Relaxed surfaces of AuTa2Re (P4/nmm)

Miller indices refer to the conventional cell with roughly a = 3.2 Å, c = 12.9 Å. A slab's termination, or an adsorbate's site, needn't be the most stable one. Unless it was free, the lattice is the bulk crystal's, which may come from another functional.

A (001) slab (2 Au, 2 Re and 4 Ta atoms), relaxed in RPBE:
8
Lattice="3.2813 0 0 0 3.2813 0 0 0 26.1419" pbc="T T F"
Au 2.461 2.461 7.322
Ta 0.82 0.82 9.036
Re 2.461 2.461 10.636
Ta 0.82 0.82 12.191
Ta 2.461 2.461 13.951
Re 0.82 0.82 15.506
Ta 2.461 2.461 17.106
Au 0.82 0.82 18.82

A (001) slab with H added as an adsorbate (8 Au, 1 H, 8 Re and 16 Ta atoms), relaxed in RPBE with the first 16 atoms held:
33
Lattice="6.5625 0 0 0 6.5625 0 0 0 26.1419" pbc="T T F"
Au 2.461 2.461 6.072
Au 5.742 2.461 6.072
Au 2.461 5.742 6.072
Au 5.742 5.742 6.072
Ta 0.82 0.82 7.786
Ta 4.102 0.82 7.786
Ta 0.82 4.102 7.786
Ta 4.102 4.102 7.786
Re 2.461 2.461 9.386
Re 5.742 2.461 9.386
Re 2.461 5.742 9.386
Re 5.742 5.742 9.386
Ta 0.82 0.82 10.941
Ta 4.102 0.82 10.941
Ta 0.82 4.102 10.941
Ta 4.102 4.102 10.941
Ta 2.461 2.478 12.707
Ta 5.742 2.477 12.7
Ta 2.461 5.725 12.707
Ta 5.742 5.726 12.7
Re 0.819 0.82 14.237
Re 4.103 0.82 14.237
Re 0.823 4.102 14.268
Re 4.099 4.102 14.268
Ta 5.742 2.447 15.827
Ta 5.742 5.756 15.827
Ta 2.461 2.295 15.875
Ta 2.461 5.908 15.875
H 2.461 0.82 17.264
Au 0.885 4.102 17.436
Au 4.037 4.102 17.436
Au 0.546 0.82 17.755
Au 4.376 0.82 17.755

A (001) slab with H added as an adsorbate (8 Au, 1 H, 8 Re and 16 Ta atoms), relaxed in RPBE with the first 16 atoms held:
33
Lattice="6.5625 0 0 0 6.5625 0 0 0 26.1419" pbc="T T F"
Au 2.461 2.461 6.072
Au 5.742 2.461 6.072
Au 2.461 5.742 6.072
Au 5.742 5.742 6.072
Ta 0.82 0.82 7.786
Ta 4.102 0.82 7.786
Ta 0.82 4.102 7.786
Ta 4.102 4.102 7.786
Re 2.461 2.461 9.386
Re 5.742 2.461 9.386
Re 2.461 5.742 9.386
Re 5.742 5.742 9.386
Ta 0.82 0.82 10.941
Ta 4.102 0.82 10.941
Ta 0.82 4.102 10.941
Ta 4.102 4.102 10.941
Ta 2.439 2.461 12.705
Ta 5.765 2.461 12.708
Ta 2.437 5.742 12.696
Ta 5.766 5.742 12.702
Re 4.105 0.824 14.213
Re 4.105 4.098 14.213
Re 0.815 0.825 14.288
Re 0.815 4.097 14.288
Ta 2.652 2.461 15.824
Ta 2.556 5.742 15.829
Ta 5.594 5.742 15.817
Ta 5.621 2.461 15.919
Au 0.827 0.728 17.384
Au 0.827 4.194 17.384
Au 3.989 0.76 17.724
Au 3.989 4.162 17.724
H 0.071 2.461 17.821

A (001) slab (8 Au, 8 Re and 16 Ta atoms), relaxed in RPBE with the first 16 atoms held:
32
Lattice="6.5625 0 0 0 6.5625 0 0 0 26.1419" pbc="T T F"
Au 2.461 2.461 6.072
Au 5.742 2.461 6.072
Au 2.461 5.742 6.072
Au 5.742 5.742 6.072
Ta 0.82 0.82 7.786
Ta 4.102 0.82 7.786
Ta 0.82 4.102 7.786
Ta 4.102 4.102 7.786
Re 2.461 2.461 9.386
Re 5.742 2.461 9.386
Re 2.461 5.742 9.386
Re 5.742 5.742 9.386
Ta 0.82 0.82 10.941
Ta 4.102 0.82 10.941
Ta 0.82 4.102 10.941
Ta 4.102 4.102 10.941
Ta 2.461 2.46 12.7
Ta 5.742 2.46 12.7
Ta 2.461 5.743 12.7
Ta 5.742 5.743 12.7
Re 0.82 0.82 14.258
Re 4.102 0.82 14.258
Re 0.821 4.102 14.252
Re 4.101 4.102 14.252
Ta 2.461 2.462 15.851
Ta 5.742 2.467 15.852
Ta 2.461 5.741 15.851
Ta 5.742 5.736 15.852
Au 0.816 0.82 17.572
Au 4.106 0.82 17.572
Au 0.826 4.102 17.588
Au 4.096 4.102 17.588
